Relaxed structures: Fm-3m TiN(100) on Pbca ZnSb(001)

10 cells of TiN(100) on 2 of ZnSb(001), with [011] along [100]; the film is strained by +3.5% and +2.8% in the plane and −1.0% along its normal. The learned potential PET-MAD placed the film on the substrate, for up to three pairs of terminations. DFT then relaxed up to 6 Å on each side of the interface, with the rest of the substrate held and the rest of the film rigid, and the same atoms of each slab alone.

The interface (60 N, 48 Sb, 60 Ti and 48 Zn atoms), relaxed in r2SCAN+rVV10:
216
Lattice="6.194 0 0 0 15.383 0 0 0 50.4" pbc="T T F"
Sb 5.323 0.52 7.674
Sb 3.958 4.362 7.671
Sb 5.323 8.212 7.674
Sb 3.958 12.053 7.671
Zn 5.973 2.819 8.636
Zn 3.3 6.662 8.613
Zn 5.973 10.511 8.636
Zn 3.3 14.353 8.613
Sb 2.211 3.234 9.58
Sb 0.875 7.08 9.58
Sb 2.211 10.926 9.58
Sb 0.875 14.771 9.58
Zn 3.727 1.141 9.845
Zn 5.531 5.002 9.848
Zn 3.727 8.832 9.845
Zn 5.531 12.693 9.848
Zn 0.305 0.861 11.687
Zn 2.79 4.704 11.687
Zn 0.305 8.552 11.687
Zn 2.79 12.395 11.687
Sb 5.266 3.227 11.846
Sb 4.025 7.071 11.845
Sb 5.266 10.919 11.846
Sb 4.025 14.762 11.845
Sb 2.216 0.639 13.61
Sb 0.881 4.485 13.61
Sb 2.216 8.331 13.61
Sb 0.881 12.177 13.61
Zn 3.338 3.038 13.748
Zn 5.953 6.884 13.748
Zn 3.338 10.729 13.748
Zn 5.953 14.575 13.748
Zn 0.241 3.038 15.749
Zn 2.856 6.884 15.749
Zn 0.241 10.729 15.749
Zn 2.856 14.575 15.749
Sb 5.313 0.639 15.887
Sb 3.978 4.485 15.887
Sb 5.313 8.331 15.887
Sb 3.978 12.177 15.887
Sb 2.216 3.206 17.659
Sb 0.881 7.052 17.659
Sb 2.216 10.898 17.659
Sb 0.881 14.744 17.659
Zn 3.338 0.808 17.797
Zn 5.953 4.654 17.797
Zn 3.338 8.499 17.797
Zn 5.953 12.345 17.797
Zn 0.241 0.808 19.798
Zn 2.856 4.654 19.798
Zn 0.241 8.499 19.798
Zn 2.856 12.345 19.798
Sb 5.313 3.206 19.936
Sb 3.978 7.052 19.936
Sb 5.313 10.898 19.936
Sb 3.978 14.744 19.936
Sb 2.216 0.639 21.707
Sb 0.881 4.485 21.707
Sb 2.216 8.331 21.707
Sb 0.881 12.177 21.707
Zn 3.338 3.038 21.845
Zn 5.953 6.884 21.845
Zn 3.338 10.729 21.845
Zn 5.953 14.575 21.845
Zn 0.241 3.038 23.846
Zn 2.856 6.884 23.846
Zn 0.241 10.729 23.846
Zn 2.856 14.575 23.846
Sb 5.313 0.639 23.984
Sb 3.978 4.485 23.984
Sb 5.313 8.331 23.984
Sb 3.978 12.177 23.984
Sb 2.199 3.193 25.742
Sb 0.878 7.006 25.731
Sb 2.226 10.904 25.768
Sb 0.885 14.77 25.771
Zn 3.353 0.824 25.903
Zn 3.354 8.493 25.94
Zn 5.953 12.363 25.922
Zn 5.899 4.617 25.971
Zn 3.105 4.847 27.594
Zn 0.07 8.707 27.588
Zn 3.043 12.545 27.727
Zn 0.181 1.033 27.751
Sb 5.287 11.058 28.232
Sb 4.016 14.981 28.212
Sb 4.089 7.195 28.254
Sb 5.277 3.354 28.37
Sb 1.121 5.046 29.289
Sb 2.007 8.698 29.328
Sb 1.174 12.404 29.519
Sb 2.037 1.027 29.623
Zn 6.182 14.678 29.799
Zn 3.121 3.527 30.112
Zn 6.162 7.209 30.12
Zn 3.281 10.757 30.106
N 3.233 4.047 32.166
N 0.065 7.145 32.179
N 3.243 10.26 32.185
N 0.087 1.033 32.313
N 0.08 4.032 32.297
Ti 1.626 5.537 32.289
N 3.226 7.139 32.255
Ti 1.678 8.674 32.282
N 0.084 10.253 32.267
Ti 1.621 11.823 32.318
N 0.072 13.31 32.337
N 3.233 13.354 32.271
Ti 1.664 14.897 32.312
N 3.285 0.985 32.364
Ti 1.64 2.473 32.368
Ti 4.83 2.51 32.406
Ti 4.708 5.622 32.369
Ti 4.737 8.731 32.367
Ti 4.819 11.818 32.389
Ti 4.72 14.846 32.393
Ti 3.176 4.08 34.343
N 1.652 5.611 34.317
N 4.745 5.62 34.318
Ti 3.133 7.148 34.338
Ti 0.141 7.156 34.327
N 1.658 8.692 34.318
N 4.753 8.699 34.313
Ti 0.178 10.231 34.349
Ti 3.164 10.248 34.331
N 4.754 11.774 34.337
N 1.662 14.849 34.345
Ti 0.145 0.984 34.39
Ti 3.163 0.993 34.391
N 1.662 2.536 34.356
N 4.762 2.541 34.355
Ti 0.165 4.082 34.369
N 1.657 11.777 34.351
Ti 0.16 13.327 34.379
Ti 3.148 13.31 34.367
N 4.76 14.845 34.36
Ti 1.671 2.55 36.431
Ti 4.759 2.549 36.439
N 3.209 4.083 36.442
Ti 1.653 5.619 36.409
Ti 4.748 5.617 36.416
N 0.105 7.156 36.432
N 3.211 7.158 36.44
Ti 1.659 8.694 36.407
Ti 4.752 8.697 36.416
N 0.104 10.23 36.446
N 3.211 10.229 36.436
Ti 1.669 11.762 36.427
Ti 4.754 11.766 36.432
Ti 1.658 14.844 36.44
Ti 4.747 14.846 36.448
N 0.107 1.006 36.466
N 3.216 1.002 36.467
N 0.103 4.083 36.456
N 0.104 13.304 36.462
N 3.213 13.309 36.457
Ti 0.108 1.003 38.531
Ti 3.205 1.003 38.531
N 1.661 2.541 38.509
N 4.758 2.541 38.509
Ti 0.108 4.08 38.531
Ti 3.205 4.08 38.531
N 1.661 5.618 38.509
N 4.758 5.618 38.509
Ti 0.108 7.156 38.531
Ti 3.205 7.156 38.531
N 1.661 8.694 38.509
N 4.758 8.694 38.509
Ti 0.108 10.233 38.531
Ti 3.205 10.233 38.531
N 1.661 11.771 38.509
N 4.758 11.771 38.509
Ti 0.108 13.31 38.531
Ti 3.205 13.31 38.531
N 1.661 14.847 38.509
N 4.758 14.847 38.509
N 0.112 1.002 40.615
N 3.209 1.002 40.615
Ti 1.659 2.54 40.594
Ti 4.756 2.54 40.594
N 0.112 4.079 40.615
N 3.209 4.079 40.615
Ti 1.659 5.617 40.594
Ti 4.756 5.617 40.594
N 0.112 7.155 40.615
N 3.209 7.155 40.615
Ti 1.659 8.693 40.594
Ti 4.756 8.693 40.594
N 0.112 10.232 40.615
N 3.209 10.232 40.615
Ti 1.659 11.77 40.594
Ti 4.756 11.77 40.594
N 0.112 13.309 40.615
N 3.209 13.309 40.615
Ti 1.659 14.846 40.594
Ti 4.756 14.846 40.594
Ti 0.112 1.001 42.566
Ti 3.209 1.001 42.566
Ti 0.112 4.078 42.566
Ti 3.209 4.078 42.566
Ti 0.112 7.154 42.566
Ti 3.209 7.154 42.566
Ti 0.112 10.231 42.566
Ti 3.209 10.231 42.566
Ti 0.112 13.307 42.566
Ti 3.209 13.307 42.566
N 1.663 2.542 42.719
N 4.76 2.542 42.719
N 1.663 5.618 42.719
N 4.76 5.618 42.719
N 1.663 8.695 42.719
N 4.76 8.695 42.719
N 1.663 11.771 42.719
N 4.76 11.771 42.719
N 1.663 14.848 42.719
N 4.76 14.848 42.719

The strained slab of Fm-3m TiN(100) alone (60 N and 60 Ti atoms), relaxed in r2SCAN+rVV10:
120
Lattice="6.194 0 0 0 15.383 0 0 0 24" pbc="T T F"
N 0.11 0.998 6.759
N 3.208 0.998 6.76
N 0.11 4.074 6.759
N 3.208 4.075 6.759
N 0.111 7.151 6.76
N 3.207 7.151 6.76
N 0.11 10.228 6.759
N 3.207 10.228 6.759
N 0.11 13.304 6.76
N 3.207 13.305 6.76
Ti 1.658 2.536 6.909
Ti 4.756 2.536 6.909
Ti 1.658 5.613 6.909
Ti 4.755 5.611 6.909
Ti 1.658 8.69 6.909
Ti 4.755 8.689 6.909
Ti 1.658 11.765 6.909
Ti 4.755 11.765 6.909
Ti 1.659 14.842 6.909
Ti 4.756 14.842 6.909
Ti 0.11 0.998 8.893
Ti 3.207 0.997 8.892
N 1.659 2.536 8.86
N 4.756 2.536 8.86
Ti 0.11 4.075 8.893
Ti 3.207 4.075 8.893
N 1.659 5.613 8.86
N 4.755 5.613 8.86
Ti 0.109 7.151 8.893
Ti 3.207 7.151 8.893
N 1.659 8.69 8.86
N 4.755 8.689 8.86
Ti 0.11 10.227 8.893
Ti 3.208 10.228 8.892
N 1.659 11.766 8.86
N 4.756 11.766 8.86
Ti 0.11 13.305 8.893
Ti 3.207 13.305 8.892
N 1.659 14.843 8.86
N 4.756 14.843 8.86
Ti 1.658 2.536 10.944
Ti 4.755 2.536 10.944
Ti 1.659 5.613 10.944
Ti 4.755 5.613 10.944
Ti 1.658 8.69 10.944
Ti 4.756 8.69 10.944
Ti 1.659 11.766 10.944
Ti 4.755 11.766 10.944
Ti 1.659 14.843 10.944
Ti 4.756 14.842 10.944
N 0.11 0.998 10.98
N 3.207 0.998 10.98
N 0.11 4.075 10.98
N 3.207 4.074 10.98
N 0.11 7.151 10.98
N 3.207 7.152 10.98
N 0.11 10.228 10.98
N 3.207 10.228 10.98
N 0.11 13.304 10.98
N 3.207 13.305 10.98
N 1.66 2.537 13.033
N 4.758 2.537 13.033
N 1.66 5.613 13.033
N 4.758 5.613 13.033
N 1.66 8.69 13.033
N 4.758 8.69 13.033
N 1.66 11.766 13.033
N 4.758 11.766 13.033
N 1.66 14.843 13.033
N 4.758 14.843 13.033
Ti 0.108 0.999 13.055
Ti 3.205 0.999 13.055
Ti 0.108 4.075 13.055
Ti 3.205 4.075 13.055
Ti 0.108 7.152 13.055
Ti 3.205 7.152 13.055
Ti 0.108 10.229 13.055
Ti 3.205 10.229 13.055
Ti 0.108 13.305 13.055
Ti 3.205 13.305 13.055
N 0.112 0.998 15.138
N 3.209 0.998 15.138
Ti 1.659 2.535 15.118
Ti 4.756 2.535 15.118
N 0.112 4.074 15.138
N 3.209 4.074 15.138
Ti 1.659 5.612 15.118
Ti 4.756 5.612 15.118
N 0.112 7.151 15.138
N 3.209 7.151 15.138
Ti 1.659 8.689 15.118
Ti 4.756 8.689 15.118
N 0.112 10.228 15.138
N 3.209 10.228 15.138
Ti 1.659 11.765 15.118
Ti 4.756 11.765 15.118
N 0.112 13.304 15.138
N 3.209 13.304 15.138
Ti 1.659 14.842 15.118
Ti 4.756 14.842 15.118
Ti 0.112 0.997 17.09
Ti 3.209 0.997 17.09
Ti 0.112 4.073 17.09
Ti 3.209 4.073 17.09
Ti 0.112 7.15 17.09
Ti 3.209 7.15 17.09
Ti 0.112 10.226 17.09
Ti 3.209 10.226 17.09
Ti 0.112 13.303 17.09
Ti 3.209 13.303 17.09
N 1.663 2.537 17.243
N 4.76 2.537 17.243
N 1.663 5.614 17.243
N 4.76 5.614 17.243
N 1.663 8.69 17.243
N 4.76 8.69 17.243
N 1.663 11.767 17.243
N 4.76 11.767 17.243
N 1.663 14.843 17.243
N 4.76 14.843 17.243
